Relaxed crystal structures

MgZnFe4O8 (F-43m), relaxed in r2SCAN+U:
{"group": "F-43m", "cell": {"a": 8.459}, "sites": [["Zn", "4a", 0, 0, 0], ["Mg", "4c", 0.25, 0.25, 0.25], ["Fe", "16e", 0.6244, 0.6244, 0.6244], ["O", "16e", 0.3849, 0.3849, 0.3849], ["O", "16e", 0.8648, 0.8648, 0.8648]]}

Ca2Fe7O11 (C2/m), relaxed in r2SCANh:
{"group": "C2/m", "cell": {"a": 9.772, "b": 3.065, "c": 14.138, "beta": 99.49}, "sites": [["Ca", "4i", 0.4298, 0, 0.7771], ["Fe", "2a", 0, 0, 0], ["Fe", "4i", 0.1219, 0, 0.4457], ["Fe", "4i", 0.2843, 0, 0.0997], ["Fe", "4i", 0.3517, 0, 0.3545], ["O", "2d", 0, 0.5, 0.5], ["O", "4i", 0.0102, 0, 0.67], ["O", "4i", 0.0698, 0, 0.8794], ["O", "4i", 0.2451, 0, 0.5828], ["O", "4i", 0.2481, 0, 0.2275], ["O", "4i", 0.3429, 0, 0.9525]]}

Bi2Fe4O9 (Pbam), relaxed in r2SCANh:
{"group": "Pbam", "cell": {"a": 8.021, "b": 8.419, "c": 5.997}, "sites": [["Bi", "4g", 0.1805, 0.3248, 0], ["Fe", "4e", 0, 0, 0.2597], ["Fe", "4h", 0.1477, 0.6628, 0.5], ["O", "2d", 0, 0.5, 0.5], ["O", "4g", 0.1496, 0.0694, 0], ["O", "4h", 0.135, 0.0919, 0.5], ["O", "8i", 0.1302, 0.7937, 0.2422]]}
